Relaxed structures: CaBiS2Cl

In CaBiS2Cl, every Ca atom was replaced by Zn or Sr. Each began in the structure of CaBiS2Cl, and the atoms and the lattice relaxed within its symmetry.

CaBiS2Cl (C2/m), relaxed in AM05 (VASP):
{"group": "C2/m", "cell": {"a": 13.296, "b": 3.981, "c": 9.989, "beta": 92.22}, "sites": [["Bi", "4i", 0.2251, 0.5, 0.6881], ["Ca", "2a", 0, 0, 0], ["Ca", "2c", 0, 0, 0.5], ["Cl", "4i", 0.1228, 0.5, 0.0937], ["S", "4i", 0.0995, 0, 0.7501], ["S", "4i", 0.1434, 0.5, 0.4481]]}

CaBiS2Cl (C2/m), relaxed in HSE06 (our DFT code):
{"group": "C2/m", "cell": {"a": 13.419, "b": 4.009, "c": 10.061, "beta": 91.75}, "sites": [["Bi", "4i", 0.2218, 0.5, 0.6871], ["Ca", "2a", 0, 0, 0], ["Ca", "2c", 0, 0, 0.5], ["Cl", "4i", 0.1222, 0.5, 0.0906], ["S", "4i", 0.0994, 0, 0.7488], ["S", "4i", 0.1437, 0.5, 0.4507]]}

CaBiS2Cl (C2/m), relaxed in WC (SIESTA):
{"group": "C2/m", "cell": {"a": 13.162, "b": 3.994, "c": 9.852, "beta": 92.9}, "sites": [["Bi", "4i", 0.2294, 0.5, 0.6948], ["Ca", "2a", 0, 0, 0], ["Ca", "2c", 0, 0, 0.5], ["Cl", "4i", 0.1271, 0.5, 0.0924], ["S", "4i", 0.0983, 0, 0.7537], ["S", "4i", 0.1427, 0.5, 0.4456]]}

ZnBiS2Cl (C2/m), unstable to distortion according to a learned potential, relaxed in PBEsol (our DFT code):
{"group": "C2/m", "cell": {"a": 12.189, "b": 3.85, "c": 8.917, "beta": 91.34}, "sites": [["Bi", "4i", 0.2224, 0.5, 0.2853], ["Cl", "4i", 0.1341, 0.5, 0.9406], ["S", "4i", 0.0684, 0, 0.248], ["S", "4i", 0.1368, 0.5, 0.5531], ["Zn", "2a", 0, 0, 0], ["Zn", "2c", 0, 0, 0.5]]}

ZnBiS2Cl (C2/m), unstable to distortion according to a learned potential, relaxed in HSE06 (our DFT code):
{"group": "C2/m", "cell": {"a": 12.433, "b": 3.874, "c": 9.122, "beta": 91.42}, "sites": [["Bi", "4i", 0.2159, 0.5, 0.292], ["Cl", "4i", 0.1295, 0.5, 0.9429], ["S", "4i", 0.069, 0, 0.2509], ["S", "4i", 0.1377, 0.5, 0.5522], ["Zn", "2a", 0, 0, 0], ["Zn", "2c", 0, 0, 0.5]]}

ZnBiS2Cl (C2/m), unstable to distortion according to a learned potential, relaxed in WC (SIESTA):
{"group": "C2/m", "cell": {"a": 12.167, "b": 3.87, "c": 9.012, "beta": 90.98}, "sites": [["Bi", "4i", 0.2247, 0.5, 0.283], ["Cl", "4i", 0.1352, 0.5, 0.9409], ["S", "4i", 0.0684, 0, 0.2472], ["S", "4i", 0.1356, 0.5, 0.553], ["Zn", "2a", 0, 0, 0], ["Zn", "2c", 0, 0, 0.5]]}

SrBiS2Cl (C2/m), relaxed in PBEsol (our DFT code):
{"group": "C2/m", "cell": {"a": 13.793, "b": 4.06, "c": 10.084, "beta": 92.3}, "sites": [["Bi", "4i", 0.2296, 0.5, 0.6861], ["Cl", "4i", 0.1228, 0.5, 0.1105], ["S", "4i", 0.112, 0, 0.7528], ["S", "4i", 0.1486, 0.5, 0.449], ["Sr", "2a", 0, 0, 0], ["Sr", "2c", 0, 0, 0.5]]}

SrBiS2Cl (C2/m), relaxed in AM05 (VASP):
{"group": "C2/m", "cell": {"a": 13.934, "b": 4.084, "c": 10.24, "beta": 91.69}, "sites": [["Bi", "4i", 0.2273, 0.5, 0.6821], ["Cl", "4i", 0.1198, 0.5, 0.1108], ["S", "4i", 0.1118, 0, 0.7493], ["S", "4i", 0.1489, 0.5, 0.4497], ["Sr", "2a", 0, 0, 0], ["Sr", "2c", 0, 0, 0.5]]}

SrBiS2Cl (C2/m), relaxed in HSE06 (our DFT code):
{"group": "C2/m", "cell": {"a": 14.037, "b": 4.108, "c": 10.293, "beta": 91.35}, "sites": [["Bi", "4i", 0.2244, 0.5, 0.6815], ["Cl", "4i", 0.1192, 0.5, 0.1081], ["S", "4i", 0.1116, 0, 0.7483], ["S", "4i", 0.1488, 0.5, 0.4522], ["Sr", "2a", 0, 0, 0], ["Sr", "2c", 0, 0, 0.5]]}

SrBiS2Cl (C2/m), relaxed in WC (SIESTA):
{"group": "C2/m", "cell": {"a": 13.809, "b": 4.086, "c": 10.095, "beta": 92.61}, "sites": [["Bi", "4i", 0.2323, 0.5, 0.6891], ["Cl", "4i", 0.1226, 0.5, 0.1138], ["S", "4i", 0.1116, 0, 0.7544], ["S", "4i", 0.1484, 0.5, 0.4479], ["Sr", "2a", 0, 0, 0], ["Sr", "2c", 0, 0, 0.5]]}

SrBiS2Cl (C2/m), held on the lattice of CaBiS2Cl, relaxed in r2SCAN (our DFT code):
{"group": "C2/m", "cell": {"a": 13.34, "b": 4.011, "c": 9.998, "beta": 92.05}, "sites": [["Bi", "4i", 0.2305, 0.5, 0.6912], ["Cl", "4i", 0.1352, 0.5, 0.098], ["S", "4i", 0.1072, 0, 0.7542], ["S", "4i", 0.1495, 0.5, 0.4486], ["Sr", "2a", 0, 0, 0], ["Sr", "2c", 0, 0, 0.5]]}

SrBiS2Cl (C2/m), held on the lattice of CaBiS2Cl, relaxed in PBEsol (our DFT code):
{"group": "C2/m", "cell": {"a": 13.17, "b": 3.966, "c": 9.859, "beta": 92.61}, "sites": [["Bi", "4i", 0.2331, 0.5, 0.6934], ["Cl", "4i", 0.1364, 0.5, 0.0996], ["S", "4i", 0.1073, 0, 0.7561], ["S", "4i", 0.1493, 0.5, 0.4467], ["Sr", "2a", 0, 0, 0], ["Sr", "2c", 0, 0, 0.5]]}

SrBiS2Cl (C2/m), held on the lattice of CaBiS2Cl, relaxed in HSE06 (our DFT code):
{"group": "C2/m", "cell": {"a": 13.414, "b": 4.008, "c": 10.061, "beta": 91.8}, "sites": [["Bi", "4i", 0.2293, 0.5, 0.689], ["Cl", "4i", 0.1315, 0.5, 0.1024], ["S", "4i", 0.1081, 0, 0.7527], ["S", "4i", 0.1499, 0.5, 0.4508], ["Sr", "2a", 0, 0, 0], ["Sr", "2c", 0, 0, 0.5]]}

SrBiS2Cl (C2/m), held on the lattice of CaBiS2Cl, relaxed in WC (SIESTA):
{"group": "C2/m", "cell": {"a": 13.166, "b": 3.994, "c": 9.852, "beta": 92.91}, "sites": [["Bi", "4i", 0.2348, 0.5, 0.6965], ["Cl", "4i", 0.1388, 0.5, 0.0965], ["S", "4i", 0.1062, 0, 0.7572], ["S", "4i", 0.1485, 0.5, 0.4446], ["Sr", "2a", 0, 0, 0], ["Sr", "2c", 0, 0, 0.5]]}
